Relaxed structures from a DFT study of the etch step (*Ge)(*GeH)GeF2 + HCl(g) → (*Ge)GeClF2 + *GeH2 (HCl breaking the Ge-Ge chain bond; once the site has reacted with 1 HF) on Ge(110), with one H on each top Ge atom

They can include metastable forms, forms that only their symmetry keeps from distorting, and reference structures, such as a clean host or a free molecule. Many lattices were held, and may come from another functional. Learned potentials proposed many of the starting structures, and made any amorphous part.

A slab (1 Cl, 2 F, 60 Ge and 25 H atoms), relaxed in r2SCAN+rVV10 with the first 24 atoms held:
88
Lattice="11.9997 0 0 0 11.3135 0 0 0 27.5" pbc="T T F"
H 2 0.518 6
H 6 0.518 6
H 10 0.518 6
H 0 3.724 6
H 4 3.724 6
H 8 3.724 6
H 2 6.175 6
H 6 6.175 6
H 10 6.175 6
H 0 9.381 6
H 4 9.381 6
H 8 9.381 6
Ge 2 1.414 7.253
Ge 6 1.414 7.253
Ge 10 1.414 7.253
Ge 0 2.828 7.253
Ge 4 2.828 7.253
Ge 8 2.828 7.253
Ge 2 7.071 7.253
Ge 6 7.071 7.253
Ge 10 7.071 7.253
Ge 0 8.485 7.253
Ge 4 8.485 7.253
Ge 8 8.485 7.253
Ge 2.015 0.001 9.233
Ge 0.004 4.235 9.229
Ge 7.987 4.237 9.231
Ge 10 5.648 9.224
Ge 2.006 5.65 9.231
Ge 5.993 5.66 9.242
Ge 0.01 9.922 9.217
Ge 4.006 9.901 9.247
Ge 7.991 9.906 9.238
Ge 9.994 11.305 9.225
Ge 5.998 0.011 9.289
Ge 4.009 4.224 9.256
Ge 2.012 1.378 11.25
Ge 9.991 1.389 11.219
Ge 0.005 2.78 11.192
Ge 8.013 2.83 11.231
Ge 1.983 7.089 11.204
Ge 5.988 7.073 11.24
Ge 10.027 7.123 11.165
Ge 0.013 8.538 11.21
Ge 3.992 8.492 11.247
Ge 7.993 8.483 11.223
Ge 3.991 2.818 11.277
Ge 6.004 1.419 11.355
Ge 11.996 4.215 13.136
Ge 8.071 4.348 13.122
Ge 10.076 5.692 13.1
Ge 9.984 0 13.234
Ge 3.992 4.272 13.233
Ge 1.971 5.64 13.153
Ge 6.013 5.664 13.23
Ge -0.001 9.916 13.24
Ge 2.005 0.015 13.291
Ge 3.938 9.806 13.329
Ge 8.06 9.796 13.294
Ge 6.005 11.145 13.324
H 6.757 2.327 14.971
Ge 11.926 2.855 15.138
Ge 8.107 3.023 15.117
Ge 10.082 6.973 15.135
Ge 1.91 1.485 15.246
Ge 9.949 1.468 15.177
Ge 1.932 6.987 15.156
Ge 0.003 8.447 15.178
Ge 6.023 7.023 15.255
Ge 3.946 8.308 15.279
Ge 8.095 8.325 15.257
Ge 3.668 3.153 15.371
Ge 5.869 0.205 15.86
H 5.012 2.676 15.938
H 3.176 4.249 16.34
H 10.156 6.008 16.343
F 4.204 0.283 16.399
H 11.908 3.789 16.373
H 8.07 3.9 16.371
H 1.809 6.084 16.404
F 6.099 9.851 16.373
H 1.767 0.639 16.524
H 9.935 0.612 16.462
H 6.026 6.042 16.454
H 8.352 9.181 16.511
H 11.995 9.315 16.459
H 3.759 9.13 16.562
Cl 6.906 1.103 17.542
